Relaxed crystal structures

Ba2BeN2 (C2/m), relaxed in r2SCAN:
{"group": "C2/m", "cell": {"a": 11.752, "b": 5.677, "c": 8.265, "beta": 134.11}, "sites": [["Ba", "4i", 0.822, 0, 0.4531], ["Ba", "4i", 0.3927, 0, 0.1796], ["Be", "4i", 0.1183, 0, 0.1462], ["N", "4i", 0.3058, 0, 0.3917], ["N", "4i", 0.9564, 0, 0.1171]]}

BaCaSi (P4/nmm), relaxed in r2SCAN:
{"group": "P4/nmm", "origin": 2, "cell": {"a": 5.058, "c": 7.924}, "sites": [["Ca", "2a", 0.75, 0.25, 0], ["Si", "2c", 0.25, 0.25, 0.2177], ["Ba", "2c", 0.25, 0.25, 0.6371]]}

Ba3Ca5Si4 (Pm), relaxed in r2SCAN:
{"group": "Pm", "cell": {"a": 8.362, "b": 5.009, "c": 9.115, "beta": 90.09}, "sites": [["Ca", "1a", 0.525, 0, 0.677], ["Ba", "1a", 0.0157, 0, 0.8169], ["Ba", "1b", 0.9653, 0.5, 0.179], ["Ba", "1b", 0.4704, 0.5, 0.3265], ["Ca", "1a", 0.6253, 0, 0.0686], ["Ca", "1a", 0.1416, 0, 0.4275], ["Ca", "1b", 0.8428, 0.5, 0.5768], ["Ca", "1b", 0.3473, 0.5, 0.9181], ["Si", "1a", 0.2633, 0, 0.105], ["Si", "1a", 0.7628, 0, 0.4015], ["Si", "1b", 0.2186, 0.5, 0.606], ["Si", "1b", 0.7046, 0.5, 0.8862]]}

BaCaSi (P-62m), relaxed in r2SCAN:
{"group": "P-62m", "cell": {"a": 8.241, "c": 5.078}, "sites": [["Ba", "3g", 0.583, 0, 0.5], ["Ca", "3f", 0.26, 0, 0], ["Si", "1b", 0, 0, 0.5], ["Si", "2c", "1/3", "2/3", 0]]}

Ba3SrCa4Si4 (Pm), relaxed in r2SCAN:
{"group": "Pm", "cell": {"a": 8.448, "b": 5.04, "c": 9.137, "beta": 90}, "sites": [["Sr", "1a", 0.526, 0, 0.677], ["Ba", "1a", 0.0231, 0, 0.817], ["Ba", "1b", 0.9717, 0.5, 0.1756], ["Ba", "1b", 0.4758, 0.5, 0.3225], ["Ca", "1a", 0.6363, 0, 0.0701], ["Ca", "1a", 0.1446, 0, 0.4231], ["Ca", "1b", 0.853, 0.5, 0.5737], ["Ca", "1b", 0.3545, 0.5, 0.9203], ["Si", "1a", 0.2747, 0, 0.1025], ["Si", "1a", 0.7747, 0, 0.395], ["Si", "1b", 0.2225, 0.5, 0.604], ["Si", "1b", 0.7136, 0.5, 0.8875]]}

Ba2CaMgSi2 (Pmc21), relaxed in r2SCAN:
{"group": "Pmc2_1", "cell": {"a": 4.899, "b": 8.926, "c": 8.36}, "sites": [["Mg", "2a", 0, 0.8161, 0.642], ["Ba", "2a", 0, 0.4206, 0.5199], ["Si", "2a", 0, 0.8666, 0.2921], ["Ca", "2b", 0.5, 0.679, 0.3648], ["Ba", "2b", 0.5, 0.0647, 0.4823], ["Si", "2b", 0.5, 0.6493, 0.7201]]}

Ba4Ca3MgSi4 (Pm), relaxed in r2SCAN:
{"group": "Pm", "cell": {"a": 8.467, "b": 4.979, "c": 9.056, "beta": 88.91}, "sites": [["Ba", "1a", 0.523, 0, 0.676], ["Ba", "1a", 0.0279, 0, 0.831], ["Ba", "1b", 0.9681, 0.5, 0.1729], ["Ba", "1b", 0.491, 0.5, 0.3071], ["Mg", "1a", 0.6369, 0, 0.0577], ["Ca", "1a", 0.1515, 0, 0.4193], ["Ca", "1b", 0.8634, 0.5, 0.5711], ["Ca", "1b", 0.365, 0.5, 0.9246], ["Si", "1a", 0.2978, 0, 0.1013], ["Si", "1a", 0.785, 0, 0.378], ["Si", "1b", 0.2235, 0.5, 0.6064], ["Si", "1b", 0.7197, 0.5, 0.8962]]}

Ba2BeP2 (Ibam), relaxed in SCAN:
{"group": "Ibam", "cell": {"a": 13.082, "b": 6.681, "c": 6.121}, "sites": [["Ba", "8j", 0.3616, 0.198, 0], ["Be", "4a", 0, 0, 0.25], ["P", "8j", 0.0972, 0.181, 0]]}

Ba2Ca2Sb2O (I4/mmm), relaxed in SCAN:
{"group": "I4/mmm", "cell": {"a": 4.89, "c": 17.743}, "sites": [["Ba", "4e", 0, 0, 0.1648], ["Ca", "4c", 0, 0.5, 0], ["Sb", "4e", 0, 0, 0.3736], ["O", "2a", 0, 0, 0]]}

Ba2Ca2Sb2O (I4/mmm), relaxed in r2SCAN:
{"group": "I4/mmm", "cell": {"a": 4.904, "c": 17.756}, "sites": [["Ba", "4e", 0, 0, 0.1647], ["Ca", "4c", 0, 0.5, 0], ["Sb", "4e", 0, 0, 0.3735], ["O", "2a", 0, 0, 0]]}
